Relaxed structures from a DFT study of 1,2,4-triazole adsorbed on bare β-Mo2N(001)

They can include metastable forms and reference structures, such as a clean host or a free molecule. Learned potentials proposed many of the starting structures, and made any amorphous part.

A slab (C2H3Mo64N35), relaxed in r2SCAN+rVV10 with the first 48 atoms held:
104
Lattice="12.0144 0 0 0 12.0144 0 0 0 27" pbc="T T F"
Mo 3.004 0 5
Mo 9.011 0 5
Mo 0 3.004 5
Mo 6.007 3.004 5
Mo 3.004 6.007 5
Mo 9.011 6.007 5
Mo 0 9.011 5
Mo 6.007 9.011 5
N 4.505 1.502 5.111
N 10.513 1.502 5.111
N 1.502 4.505 5.111
N 7.509 4.505 5.111
N 4.505 7.509 5.111
N 10.513 7.509 5.111
N 1.502 10.513 5.111
N 7.509 10.513 5.111
Mo 0 0 5.221
Mo 6.007 0 5.221
Mo 3.004 3.004 5.221
Mo 9.011 3.004 5.221
Mo 0 6.007 5.221
Mo 6.007 6.007 5.221
Mo 3.004 9.011 5.221
Mo 9.011 9.011 5.221
Mo 1.502 1.502 6.975
Mo 7.509 1.502 6.975
Mo 4.505 4.505 6.975
Mo 10.513 4.505 6.975
Mo 1.502 7.509 6.975
Mo 7.509 7.509 6.975
Mo 4.505 10.513 6.975
Mo 10.513 10.513 6.975
N 3.004 0 7.085
N 9.011 0 7.085
N 0 3.004 7.085
N 6.007 3.004 7.085
N 3.004 6.007 7.085
N 9.011 6.007 7.085
N 0 9.011 7.085
N 6.007 9.011 7.085
Mo 4.505 1.502 7.196
Mo 10.513 1.502 7.196
Mo 1.502 4.505 7.196
Mo 7.509 4.505 7.196
Mo 4.505 7.509 7.196
Mo 10.513 7.509 7.196
Mo 1.502 10.513 7.196
Mo 7.509 10.513 7.196
N 1.494 1.496 9.05
N 4.51 10.513 9.037
N 7.503 1.502 9.076
N 4.502 4.5 9.075
N 10.51 4.513 9.085
N 1.501 7.516 9.072
N 7.518 7.509 9.085
N 10.518 10.512 9.073
Mo 0.014 0.002 9.15
Mo 2.979 2.99 9.167
Mo 9.002 3.011 9.184
Mo 6.019 6.001 9.182
Mo 12.007 6.023 9.187
Mo 3.017 9.02 9.152
Mo 9.03 9.01 9.188
Mo 5.997 11.995 9.178
Mo 3.004 0.015 9.323
Mo 9.008 0.003 9.304
Mo 0.007 3 9.307
Mo 6.053 3.054 9.283
Mo 3.011 6.018 9.299
Mo 9.009 6.006 9.315
Mo 5.998 9.017 9.303
Mo 12 8.997 9.302
Mo 4.449 1.455 11.009
Mo 10.498 1.489 10.967
Mo 1.502 4.526 10.962
Mo 7.508 4.499 10.976
Mo 4.505 7.498 10.964
Mo 10.511 7.506 10.97
Mo 1.54 10.502 11.017
Mo 7.512 10.516 10.975
Mo 7.538 1.513 11.062
Mo 1.549 1.577 11.128
Mo 10.537 4.476 11.07
Mo 4.528 4.558 11.057
Mo 1.473 7.472 11.058
Mo 7.48 7.534 11.07
Mo 10.45 10.49 11.061
Mo 4.468 10.559 11.1
N 11.986 0.011 11.233
N 3.029 3.098 11.293
N 3.022 8.95 11.263
N 6.051 12.01 11.319
N 9.011 3.015 11.379
N 6.034 6.013 11.383
N 11.992 6.003 11.385
N 9 8.988 11.385
C 3.695 0.784 13.001
N 3.668 11.266 13.045
N 2.296 1.159 13.213
N 2.251 10.873 13.191
C 1.628 0.028 13.375
H 0.566 0.021 13.585
H 4.314 1.143 13.831
H 4.136 10.92 13.881

A slab (C2H3Mo64N35), relaxed in r2SCAN+rVV10 with the first 48 atoms held:
104
Lattice="12.0144 0 0 0 12.0144 0 0 0 27" pbc="T T F"
Mo 3.004 0 5
Mo 9.011 0 5
Mo 0 3.004 5
Mo 6.007 3.004 5
Mo 3.004 6.007 5
Mo 9.011 6.007 5
Mo 0 9.011 5
Mo 6.007 9.011 5
N 4.505 1.502 5.111
N 10.513 1.502 5.111
N 1.502 4.505 5.111
N 7.509 4.505 5.111
N 4.505 7.509 5.111
N 10.513 7.509 5.111
N 1.502 10.513 5.111
N 7.509 10.513 5.111
Mo 0 0 5.221
Mo 6.007 0 5.221
Mo 3.004 3.004 5.221
Mo 9.011 3.004 5.221
Mo 0 6.007 5.221
Mo 6.007 6.007 5.221
Mo 3.004 9.011 5.221
Mo 9.011 9.011 5.221
Mo 1.502 1.502 6.975
Mo 7.509 1.502 6.975
Mo 4.505 4.505 6.975
Mo 10.513 4.505 6.975
Mo 1.502 7.509 6.975
Mo 7.509 7.509 6.975
Mo 4.505 10.513 6.975
Mo 10.513 10.513 6.975
N 3.004 0 7.085
N 9.011 0 7.085
N 0 3.004 7.085
N 6.007 3.004 7.085
N 3.004 6.007 7.085
N 9.011 6.007 7.085
N 0 9.011 7.085
N 6.007 9.011 7.085
Mo 4.505 1.502 7.196
Mo 10.513 1.502 7.196
Mo 1.502 4.505 7.196
Mo 7.509 4.505 7.196
Mo 4.505 7.509 7.196
Mo 10.513 7.509 7.196
Mo 1.502 10.513 7.196
Mo 7.509 10.513 7.196
N 4.513 4.511 9.05
N 1.497 7.509 9.037
N 1.504 1.507 9.075
N 7.511 1.494 9.085
N 10.518 4.505 9.077
N 7.503 7.509 9.073
N 4.505 10.506 9.071
N 10.503 10.513 9.086
Mo 12.003 0.007 9.182
Mo 3.027 3.016 9.166
Mo 9.019 2.997 9.184
Mo 0.01 6.028 9.179
Mo 5.992 6.005 9.152
Mo 2.99 9.002 9.151
Mo 8.992 9.012 9.189
Mo 6.014 11.998 9.187
Mo 9.012 0.002 9.315
Mo 6 3.007 9.307
Mo 11.967 2.954 9.284
Mo 3.002 5.992 9.322
Mo 9.012 6.004 9.305
Mo 0.008 9.004 9.303
Mo 6.022 9.024 9.302
Mo 2.996 12.004 9.3
Mo 4.505 1.48 10.963
Mo 10.513 1.508 10.976
Mo 7.522 4.518 10.968
Mo 1.557 4.551 11.009
Mo 4.466 7.519 11.017
Mo 10.509 7.506 10.976
Mo 1.502 10.523 10.964
Mo 7.511 10.516 10.97
Mo 1.479 1.448 11.058
Mo 7.485 1.532 11.07
Mo 4.457 4.431 11.128
Mo 10.482 4.494 11.062
Mo 1.537 7.462 11.1
Mo 7.571 7.532 11.061
Mo 4.535 10.55 11.058
Mo 10.541 10.488 11.07
N 6.036 5.997 11.234
N 2.978 2.909 11.292
N 11.969 6.01 11.32
N 2.985 9.071 11.261
N 6.03 0.004 11.386
N 9.01 2.993 11.379
N 9.021 9.034 11.386
N 11.987 12.008 11.383
C 2.31 5.223 13.001
N 2.337 6.755 13.045
N 3.708 4.847 13.215
N 3.755 7.148 13.189
C 4.377 5.978 13.374
H 5.439 5.984 13.586
H 1.69 4.863 13.83
H 1.871 7.102 13.881

A slab (C2H3Mo64N35), relaxed in r2SCAN+rVV10 with the first 48 atoms held:
104
Lattice="12.0144 0 0 0 12.0144 0 0 0 27" pbc="T T F"
Mo 3.004 0 5
Mo 9.011 0 5
Mo 0 3.004 5
Mo 6.007 3.004 5
Mo 3.004 6.007 5
Mo 9.011 6.007 5
Mo 0 9.011 5
Mo 6.007 9.011 5
N 4.505 1.502 5.111
N 10.513 1.502 5.111
N 1.502 4.505 5.111
N 7.509 4.505 5.111
N 4.505 7.509 5.111
N 10.513 7.509 5.111
N 1.502 10.513 5.111
N 7.509 10.513 5.111
Mo 0 0 5.221
Mo 6.007 0 5.221
Mo 3.004 3.004 5.221
Mo 9.011 3.004 5.221
Mo 0 6.007 5.221
Mo 6.007 6.007 5.221
Mo 3.004 9.011 5.221
Mo 9.011 9.011 5.221
Mo 1.502 1.502 6.975
Mo 7.509 1.502 6.975
Mo 4.505 4.505 6.975
Mo 10.513 4.505 6.975
Mo 1.502 7.509 6.975
Mo 7.509 7.509 6.975
Mo 4.505 10.513 6.975
Mo 10.513 10.513 6.975
N 3.004 0 7.085
N 9.011 0 7.085
N 0 3.004 7.085
N 6.007 3.004 7.085
N 3.004 6.007 7.085
N 9.011 6.007 7.085
N 0 9.011 7.085
N 6.007 9.011 7.085
Mo 4.505 1.502 7.196
Mo 10.513 1.502 7.196
Mo 1.502 4.505 7.196
Mo 7.509 4.505 7.196
Mo 4.505 7.509 7.196
Mo 10.513 7.509 7.196
Mo 1.502 10.513 7.196
Mo 7.509 10.513 7.196
N 4.503 4.507 9.048
N 1.508 7.519 9.045
N 1.504 1.51 9.082
N 7.516 1.489 9.082
N 10.524 4.512 9.08
N 7.504 7.51 9.072
Mo 3.005 8.992 9.15
N 4.506 10.505 9.072
N 10.506 10.517 9.084
Mo 12.009 0.011 9.185
Mo 3.027 3.016 9.19
Mo 9.026 2.993 9.182
Mo 0.019 6.029 9.176
Mo 5.998 5.987 9.158
Mo 8.995 9.016 9.187
Mo 6.007 11.99 9.186
Mo 3.005 0.007 9.304
Mo 9.014 -0.001 9.312
Mo 6.018 3 9.286
Mo 11.991 2.982 9.301
Mo 2.993 6.013 9.327
Mo 8.996 5.997 9.3
Mo 0.001 9.007 9.303
Mo 6.013 9.016 9.307
Mo 4.505 1.505 10.971
Mo 10.521 1.5 10.974
Mo 7.517 4.505 10.963
Mo 1.543 4.568 11.005
Mo 4.5 7.469 11.031
Mo 10.484 7.511 10.96
Mo 1.514 10.53 10.967
Mo 7.513 10.513 10.969
Mo 1.493 1.464 11.069
Mo 7.485 1.524 11.066
Mo 4.465 4.516 11.116
Mo 10.453 4.469 11.063
Mo 1.403 7.468 11.118
Mo 7.536 7.525 11.06
Mo 10.538 10.483 11.069
Mo 4.528 10.569 11.061
N 2.988 9.037 11.229
N 2.999 2.955 11.336
N 6.066 5.981 11.274
N 11.913 5.976 11.296
N 6.024 0.009 11.383
N 8.997 2.97 11.385
N 9.007 9.025 11.383
N 12 12.008 11.378
N 2.193 5.347 13.026
C 3.719 5.371 13.009
N 1.772 6.749 13.232
N 4.072 6.777 13.18
C 2.928 7.408 13.38
H 2.889 8.468 13.599
H 1.842 4.829 13.829
H 4.093 4.784 13.859

A slab (C2H3Mo64N35), relaxed in r2SCAN+rVV10 with the first 48 atoms held:
104
Lattice="12.0144 0 0 0 12.0144 0 0 0 27" pbc="T T F"
Mo 3.004 0 5
Mo 9.011 0 5
Mo 0 3.004 5
Mo 6.007 3.004 5
Mo 3.004 6.007 5
Mo 9.011 6.007 5
Mo 0 9.011 5
Mo 6.007 9.011 5
N 4.505 1.502 5.111
N 10.513 1.502 5.111
N 1.502 4.505 5.111
N 7.509 4.505 5.111
N 4.505 7.509 5.111
N 10.513 7.509 5.111
N 1.502 10.513 5.111
N 7.509 10.513 5.111
Mo 0 0 5.221
Mo 6.007 0 5.221
Mo 3.004 3.004 5.221
Mo 9.011 3.004 5.221
Mo 0 6.007 5.221
Mo 6.007 6.007 5.221
Mo 3.004 9.011 5.221
Mo 9.011 9.011 5.221
Mo 1.502 1.502 6.975
Mo 7.509 1.502 6.975
Mo 4.505 4.505 6.975
Mo 10.513 4.505 6.975
Mo 1.502 7.509 6.975
Mo 7.509 7.509 6.975
Mo 4.505 10.513 6.975
Mo 10.513 10.513 6.975
N 3.004 0 7.085
N 9.011 0 7.085
N 0 3.004 7.085
N 6.007 3.004 7.085
N 3.004 6.007 7.085
N 9.011 6.007 7.085
N 0 9.011 7.085
N 6.007 9.011 7.085
Mo 4.505 1.502 7.196
Mo 10.513 1.502 7.196
Mo 1.502 4.505 7.196
Mo 7.509 4.505 7.196
Mo 4.505 7.509 7.196
Mo 10.513 7.509 7.196
Mo 1.502 10.513 7.196
Mo 7.509 10.513 7.196
N 1.501 1.5 9.029
N 7.508 1.502 9.078
N 4.499 4.5 9.082
N 10.515 4.504 9.081
N 1.502 7.508 9.078
N 7.51 7.511 9.086
N 4.503 10.515 9.081
N 10.519 10.519 9.081
Mo 0.014 0.014 9.177
Mo 6.005 -0.001 9.187
Mo 2.984 2.985 9.184
Mo 9.011 3.007 9.185
Mo 6.003 6.003 9.19
Mo 12.013 6.005 9.186
Mo 3.007 9.011 9.185
Mo 9.019 9.019 9.191
Mo 2.996 0.013 9.321
Mo 9.011 0.001 9.305
Mo 0.013 2.997 9.321
Mo 6.006 3.002 9.306
Mo 3.002 6.006 9.306
Mo 9.011 6.007 9.309
Mo 0.001 9.012 9.305
Mo 6.007 9.011 9.309
Mo 4.526 1.51 10.972
Mo 10.491 1.494 10.968
Mo 1.51 4.527 10.971
Mo 7.514 4.505 10.968
Mo 4.505 7.514 10.968
Mo 10.515 7.503 10.97
Mo 1.494 10.492 10.969
Mo 7.503 10.515 10.97
Mo 1.515 1.517 11.124
Mo 7.514 1.5 11.068
Mo 4.537 4.538 11.069
Mo 10.519 4.497 11.068
Mo 1.5 7.516 11.068
Mo 7.507 7.508 11.072
Mo 4.496 10.52 11.069
Mo 10.474 10.475 11.071
N 3.027 3.027 11.326
N 12.003 12.003 11.314
N 6.008 -0.001 11.368
N 9.009 3.007 11.368
N -0.001 6.009 11.368
N 6.019 6.02 11.382
N 3.007 9.01 11.368
N 8.995 8.995 11.381
N 1.475 1.513 13.328
H 0.037 0.083 13.496
N 0.644 0.707 14.022
H 2.859 2.928 14.041
C 2.112 2.188 14.282
C 0.81 0.927 15.333
N 1.73 1.856 15.53
H 0.253 0.401 16.092

A slab (C2H3Mo64N35), relaxed in rev-vdW-DF2 with the first 48 atoms held:
104
Lattice="12.0456 0 0 0 12.0456 0 0 0 27.0702" pbc="T T F"
Mo 3.012 0 5.013
Mo 9.034 0 5.013
Mo 0 3.012 5.013
Mo 6.023 3.012 5.013
Mo 3.012 6.023 5.013
Mo 9.034 6.023 5.013
Mo 0 9.034 5.013
Mo 6.023 9.034 5.013
N 4.517 1.506 5.124
N 10.54 1.506 5.124
N 1.506 4.517 5.124
N 7.529 4.517 5.124
N 4.517 7.529 5.124
N 10.54 7.529 5.124
N 1.506 10.54 5.124
N 7.529 10.54 5.124
Mo 0 0 5.235
Mo 6.023 0 5.235
Mo 3.012 3.012 5.235
Mo 9.034 3.012 5.235
Mo 0 6.023 5.235
Mo 6.023 6.023 5.235
Mo 3.012 9.034 5.235
Mo 9.034 9.034 5.235
Mo 1.506 1.506 6.993
Mo 7.529 1.506 6.993
Mo 4.517 4.517 6.993
Mo 10.54 4.517 6.993
Mo 1.506 7.529 6.993
Mo 7.529 7.529 6.993
Mo 4.517 10.54 6.993
Mo 10.54 10.54 6.993
N 3.012 0 7.103
N 9.034 0 7.103
N 0 3.012 7.103
N 6.023 3.012 7.103
N 3.012 6.023 7.103
N 9.034 6.023 7.103
N 0 9.034 7.103
N 6.023 9.034 7.103
Mo 4.517 1.506 7.215
Mo 10.54 1.506 7.215
Mo 1.506 4.517 7.215
Mo 7.529 4.517 7.215
Mo 4.517 7.529 7.215
Mo 10.54 7.529 7.215
Mo 1.506 10.54 7.215
Mo 7.529 10.54 7.215
N 1.501 1.504 9.074
N 7.525 1.506 9.101
N 4.516 4.515 9.098
N 10.538 4.522 9.109
N 1.504 7.533 9.099
N 7.535 7.528 9.109
N 4.52 10.541 9.064
N 10.545 10.54 9.101
Mo 0.017 0.004 9.189
Mo 2.992 3.004 9.184
Mo 9.028 3.017 9.204
Mo 6.032 6.018 9.203
Mo 12.039 6.033 9.209
Mo 3.024 9.042 9.183
Mo 9.047 9.032 9.209
Mo 6.016 12.028 9.201
Mo 3.008 0.011 9.339
Mo 9.033 0.003 9.326
Mo 0.007 3.007 9.33
Mo 6.067 3.059 9.299
Mo 3.016 6.03 9.321
Mo 9.035 6.024 9.333
Mo 6.016 9.041 9.324
Mo 12.033 9.022 9.32
Mo 4.46 1.461 11.04
Mo 10.521 1.5 11.009
Mo 1.506 4.537 11.003
Mo 7.526 4.512 11.014
Mo 4.52 7.515 11.004
Mo 10.54 7.529 11.009
Mo 7.534 10.541 11.015
Mo 7.547 1.518 11.093
Mo 10.558 4.498 11.103
Mo 4.539 4.557 11.088
Mo 1.482 7.493 11.092
Mo 7.509 7.549 11.102
Mo 1.544 10.528 11.059
Mo 10.489 10.522 11.094
Mo 4.477 10.581 11.133
Mo 1.543 1.554 11.161
N 12.008 0.009 11.279
N 3.025 3.092 11.306
N 3.028 8.972 11.296
N 6.062 12.039 11.34
N 9.031 3.023 11.394
N 6.046 6.026 11.398
N 12.026 6.021 11.404
N 9.028 9.015 11.402
C 3.703 0.782 13.033
N 3.683 11.292 13.081
N 2.302 1.157 13.241
N 2.261 10.893 13.229
C 1.629 0.021 13.409
H 0.561 0.013 13.635
H 4.33 1.153 13.863
H 4.159 10.944 13.923

A slab (C2H3Mo64N35), relaxed in vdW-DF2 with the first 48 atoms held:
104
Lattice="12.3616 0 0 0 12.3616 0 0 0 27.7803" pbc="T T F"
Mo 3.091 0 5.144
Mo 9.271 0 5.144
Mo 0 3.091 5.144
Mo 6.181 3.091 5.144
Mo 3.091 6.181 5.144
Mo 9.271 6.181 5.144
Mo 0 9.271 5.144
Mo 6.181 9.271 5.144
N 4.635 1.545 5.259
N 10.817 1.545 5.259
N 1.545 4.635 5.259
N 7.726 4.635 5.259
N 4.635 7.726 5.259
N 10.817 7.726 5.259
N 1.545 10.817 5.259
N 7.726 10.817 5.259
Mo 0 0 5.372
Mo 6.181 0 5.372
Mo 3.091 3.091 5.372
Mo 9.271 3.091 5.372
Mo 0 6.181 5.372
Mo 6.181 6.181 5.372
Mo 3.091 9.271 5.372
Mo 9.271 9.271 5.372
Mo 1.545 1.545 7.177
Mo 7.726 1.545 7.177
Mo 4.635 4.635 7.177
Mo 10.817 4.635 7.177
Mo 1.545 7.726 7.177
Mo 7.726 7.726 7.177
Mo 4.635 10.817 7.177
Mo 10.817 10.817 7.177
N 3.091 0 7.29
N 9.271 0 7.29
N 0 3.091 7.29
N 6.181 3.091 7.29
N 3.091 6.181 7.29
N 9.271 6.181 7.29
N 0 9.271 7.29
N 6.181 9.271 7.29
Mo 4.635 1.545 7.404
Mo 10.817 1.545 7.404
Mo 1.545 4.635 7.404
Mo 7.726 4.635 7.404
Mo 4.635 7.726 7.404
Mo 10.817 7.726 7.404
Mo 1.545 10.817 7.404
Mo 7.726 10.817 7.404
N 1.531 1.532 9.344
N 4.644 10.816 9.303
N 10.821 10.814 9.348
N 7.716 1.544 9.354
N 4.63 4.628 9.358
N 10.81 4.643 9.364
Mo 6.199 6.186 9.447
N 1.547 7.734 9.351
N 7.738 7.732 9.367
Mo 3.116 9.281 9.431
Mo 6.171 12.339 9.45
Mo 0.006 12.352 9.397
Mo 3.062 3.073 9.469
Mo 9.263 3.096 9.456
Mo 12.355 6.193 9.457
Mo 9.293 9.273 9.465
Mo 3.106 0.033 9.632
Mo 9.27 0.005 9.611
Mo 0.01 3.093 9.612
Mo 6.245 3.161 9.587
Mo 3.109 6.204 9.602
Mo 9.269 6.179 9.625
Mo 6.168 9.28 9.616
Mo 12.344 9.255 9.608
Mo 10.816 1.511 11.307
Mo 7.72 4.625 11.325
Mo 1.539 4.661 11.304
Mo 4.63 7.71 11.313
Mo 10.817 7.715 11.316
Mo 1.56 10.795 11.344
Mo 7.726 10.827 11.322
Mo 4.593 1.485 11.362
Mo 7.777 1.579 11.401
Mo 10.847 4.605 11.411
Mo 4.669 4.703 11.398
Mo 1.501 7.701 11.396
Mo 7.699 7.755 11.413
Mo 10.726 10.769 11.402
Mo 4.567 10.873 11.44
N 12.349 0.015 11.513
Mo 1.652 1.703 11.479
N 3.108 9.199 11.592
N 6.241 12.356 11.633
N 9.287 3.109 11.707
N 3.16 3.236 11.662
N 6.22 6.195 11.709
N 12.342 6.179 11.714
N 9.255 9.236 11.725
C 3.8 0.797 13.396
N 3.793 11.602 13.452
N 2.368 1.152 13.57
N 2.34 11.193 13.656
C 1.711 0.007 13.794
H 0.648 0 13.995
H 4.388 1.172 14.24
H 4.281 11.267 14.284
